Relaxed structures from a DFT study of the etch step HBr(g) → Br (on 3 W) + H (on 3 W) (HBr breaking its H-Br bond) on bare W(110)

They can include metastable forms and reference structures, such as a clean host or a free molecule. Learned potentials proposed many of the starting structures, and made any amorphous part.

A slab (BrHW64), relaxed in r2SCAN+rVV10 with the first 32 atoms held:
66
Lattice="10.9511 0 0 -3.6504 10.3248 0 0 0 25" pbc="T T F"
W 0.913 1.291 6
W 3.65 1.291 6
W 6.388 1.291 6
W 9.126 1.291 6
W 0 3.872 6
W 2.738 3.872 6
W 5.475 3.872 6
W 8.213 3.872 6
W -0.913 6.453 6
W 1.825 6.453 6
W 4.563 6.453 6
W 7.301 6.453 6
W -1.825 9.034 6
W 0.913 9.034 6
W 3.65 9.034 6
W 6.388 9.034 6
W 0 0 8.235
W 2.738 0 8.235
W 5.476 0 8.235
W 8.213 0 8.235
W -0.913 2.581 8.235
W 1.825 2.581 8.235
W 4.563 2.581 8.235
W 7.301 2.581 8.235
W -1.825 5.162 8.235
W 0.913 5.162 8.235
W 3.65 5.162 8.235
W 6.388 5.162 8.235
W -2.738 7.744 8.235
W 0 7.744 8.235
W 2.738 7.744 8.235
W 5.475 7.744 8.235
W 0.912 1.291 10.482
W 3.651 1.29 10.481
W 6.389 1.289 10.475
W 9.125 1.292 10.476
W -0.002 3.872 10.478
W 2.737 3.872 10.479
W 5.478 3.865 10.474
W 8.207 3.876 10.481
W -0.911 6.451 10.472
W 1.822 6.456 10.47
W 4.568 6.455 10.482
W 7.297 6.452 10.483
W -1.823 9.035 10.474
W 0.914 9.035 10.478
W 3.657 9.031 10.48
W 6.387 9.04 10.478
W 0.003 0.008 12.641
W 2.74 0.004 12.646
W -0.914 2.584 12.642
W 1.823 2.576 12.649
W 4.558 2.573 12.639
W 7.301 2.583 12.64
W 3.619 5.146 12.609
W -1.814 5.175 12.643
W 0.902 5.166 12.644
W 0.007 7.743 12.644
W 2.727 7.73 12.642
W -2.709 7.763 12.613
W 1.825 10.322 12.642
W 4.559 10.322 12.641
W 6.409 5.146 12.678
W 5.45 7.757 12.676
Br 6.056 6.457 15.058
H 4.751 6.063 15.641

A slab (BrHW64), relaxed in r2SCAN+rVV10 with the first 32 atoms held:
66
Lattice="10.9511 0 0 -3.6504 10.3248 0 0 0 25" pbc="T T F"
W 0.913 1.291 6
W 3.65 1.291 6
W 6.388 1.291 6
W 9.126 1.291 6
W 0 3.872 6
W 2.738 3.872 6
W 5.475 3.872 6
W 8.213 3.872 6
W -0.913 6.453 6
W 1.825 6.453 6
W 4.563 6.453 6
W 7.301 6.453 6
W -1.825 9.034 6
W 0.913 9.034 6
W 3.65 9.034 6
W 6.388 9.034 6
W 0 0 8.235
W 2.738 0 8.235
W 5.476 0 8.235
W 8.213 0 8.235
W -0.913 2.581 8.235
W 1.825 2.581 8.235
W 4.563 2.581 8.235
W 7.301 2.581 8.235
W -1.825 5.162 8.235
W 0.913 5.162 8.235
W 3.65 5.162 8.235
W 6.388 5.162 8.235
W -2.738 7.744 8.235
W 0 7.744 8.235
W 2.738 7.744 8.235
W 5.475 7.744 8.235
W 0.912 1.29 10.479
W 3.651 1.29 10.481
W 6.388 1.29 10.475
W 9.125 1.291 10.478
W 0 3.872 10.481
W 2.738 3.872 10.48
W 5.476 3.87 10.477
W 8.214 3.873 10.475
W -0.913 6.452 10.475
W 1.824 6.454 10.477
W 4.562 6.452 10.476
W 7.293 6.459 10.482
W -1.824 9.034 10.478
W 0.913 9.035 10.475
W 3.659 9.028 10.482
W 6.389 9.035 10.479
W 0.01 0.014 12.633
W 2.743 0.004 12.644
W 8.212 0.019 12.628
W -0.911 2.587 12.644
W 4.562 2.576 12.645
W 7.301 2.582 12.643
W 6.386 5.147 12.626
W 0.909 5.16 12.645
W 3.642 5.151 12.632
W 9.123 5.164 12.642
W -2.722 7.749 12.628
W 0 7.744 12.643
W 2.723 7.736 12.626
W 1.829 10.322 12.642
W 1.825 2.581 12.651
W 5.476 7.741 12.715
Br 5.582 7.938 15.454
H 4.817 6.818 15.946

A slab (BrHW64), relaxed in r2SCAN+rVV10 with the first 32 atoms held:
66
Lattice="10.9511 0 0 -3.6504 10.3248 0 0 0 25" pbc="T T F"
W 0.913 1.291 6
W 3.65 1.291 6
W 6.388 1.291 6
W 9.126 1.291 6
W 0 3.872 6
W 2.738 3.872 6
W 5.475 3.872 6
W 8.213 3.872 6
W -0.913 6.453 6
W 1.825 6.453 6
W 4.563 6.453 6
W 7.301 6.453 6
W -1.825 9.034 6
W 0.913 9.034 6
W 3.65 9.034 6
W 6.388 9.034 6
W 0 0 8.235
W 2.738 0 8.235
W 5.476 0 8.235
W 8.213 0 8.235
W -0.913 2.581 8.235
W 1.825 2.581 8.235
W 4.563 2.581 8.235
W 7.301 2.581 8.235
W -1.825 5.162 8.235
W 0.913 5.162 8.235
W 3.65 5.162 8.235
W 6.388 5.162 8.235
W -2.738 7.744 8.235
W 0 7.744 8.235
W 2.738 7.744 8.235
W 5.475 7.744 8.235
W 0.914 1.289 10.477
W 3.656 1.29 10.48
W 6.391 1.304 10.466
W 9.128 1.29 10.481
W -0.003 3.872 10.478
W 2.741 3.874 10.472
W 5.476 3.873 10.475
W 8.212 3.872 10.479
W -0.924 6.448 10.47
W 1.821 6.459 10.495
W 4.559 6.455 10.48
W 7.298 6.452 10.476
W -1.823 9.032 10.481
W 0.913 9.034 10.493
W 3.643 9.039 10.486
W 6.386 9.033 10.471
W 2.69 0.036 12.646
W 10.945 -0.001 12.644
W -0.918 2.593 12.64
W 1.832 2.581 12.638
W 4.556 2.579 12.636
W 7.297 2.578 12.636
W 0.893 5.148 12.647
W -1.824 5.17 12.637
W 6.382 5.165 12.637
W 5.476 7.747 12.639
W -2.739 7.752 12.641
W 4.571 10.323 12.627
W 5.466 0.022 12.666
W 3.658 5.15 12.65
W 2.784 7.733 12.701
W -0.056 7.756 12.668
H 2.382 6.022 13.746
Br 1.412 8.694 14.753
